Relaxed surfaces of ScHf2N3 (P-3m1)

Miller indices refer to the conventional cell with roughly a = 3.2 Å, c = 7.8 Å. A slab's termination, or an adsorbate's site, needn't be the most stable one. Unless it was free, the lattice is the bulk crystal's, which may come from another functional.

A (10-12) slab (10 Hf, 15 N and 5 Sc atoms), relaxed in r2SCAN:
30
Lattice="3.1922 0 0 0 9.5794 0 0 0 24.0518" pbc="T T F"
N 1.596 1.617 7.445
N 1.596 4.744 7.507
N 1.596 8.012 7.493
Hf 0 0.005 7.627
Hf 0 3.208 7.619
Sc 0 6.384 7.58
N 0 3.193 9.727
Hf 1.596 1.586 9.787
Sc 1.596 4.809 9.801
N 0 6.402 9.774
Hf 1.596 7.985 9.769
N 0 9.577 9.76
Hf 0 0.016 12
N 1.596 1.592 12.032
Sc 0 3.197 12.026
N 1.596 4.802 12.02
N 1.596 7.987 12.026
Hf 0 6.378 12.052
Sc 1.596 1.585 14.251
N 0 3.201 14.325
Hf 1.596 4.808 14.264
N 0 6.397 14.292
Hf 1.596 7.988 14.283
N 0 9.571 14.278
Hf 0 3.186 16.433
Hf 0 6.389 16.425
Sc 0 0.01 16.472
N 1.596 1.65 16.545
N 1.596 4.777 16.607
N 1.596 7.961 16.559

A (10-13) slab (24 Hf, 36 N and 12 Sc atoms), relaxed in r2SCAN:
72
Lattice="3.1922 0 0 0 22.8016 0 0 0 26.3813" pbc="T T F"
Sc 0 0.226 7.578
N 1.596 1.686 7.831
N 0 13.268 7.95
Hf 1.596 14.524 8.181
Hf 0 3.188 8.314
N 0 16.19 8.428
N 1.596 4.759 8.455
Hf 0 6.254 8.936
Hf 1.596 17.676 8.862
N 1.596 7.759 9.126
N 0 19.168 9.071
Sc 1.596 20.738 9.329
Sc 0 9.299 9.507
N 1.596 10.885 9.744
N 0 22.374 9.668
Hf 0 12.385 9.819
Hf 1.596 1.107 10.043
N 1.596 14.059 10.26
N 0 2.705 10.372
Hf 0 15.656 10.678
Hf 1.596 4.247 10.75
N 1.596 17.222 10.918
N 0 5.822 10.994
Sc 0 18.806 11.301
Sc 1.596 7.388 11.41
N 0 8.943 11.643
N 1.596 20.383 11.597
Hf 0 21.925 11.856
Hf 1.596 10.497 11.975
N 0 12.077 12.127
N 1.596 0.655 12.291
Hf 1.596 13.611 12.506
Hf 0 2.237 12.554
N 0 15.175 12.809
N 1.596 3.779 12.921
Sc 1.596 16.771 13.146
Sc 0 5.365 13.236
N 0 18.357 13.461
N 1.596 6.961 13.573
Hf 1.596 19.9 13.828
Hf 0 8.525 13.875
N 0 21.481 14.09
N 1.596 10.059 14.255
Hf 0 11.639 14.407
Hf 1.596 0.211 14.526
N 1.596 13.193 14.739
N 0 1.753 14.784
Sc 0 14.748 14.971
Sc 1.596 3.33 15.081
N 1.596 16.314 15.387
N 0 4.914 15.463
Hf 0 17.889 15.631
Hf 1.596 6.48 15.703
N 1.596 19.431 16.009
N 0 8.077 16.122
Hf 0 21.029 16.338
Hf 1.596 9.751 16.563
N 0 11.251 16.637
N 1.596 22.563 16.714
Sc 1.596 12.837 16.875
Sc 0 1.398 17.052
N 1.596 2.968 17.311
N 0 14.377 17.255
Hf 1.596 15.882 17.445
Hf 0 4.46 17.52
N 0 17.377 17.927
N 1.596 5.946 17.954
Hf 1.596 18.948 18.067
Hf 0 7.612 18.201
N 1.596 8.868 18.432
N 0 20.45 18.551
Sc 1.596 21.91 18.803
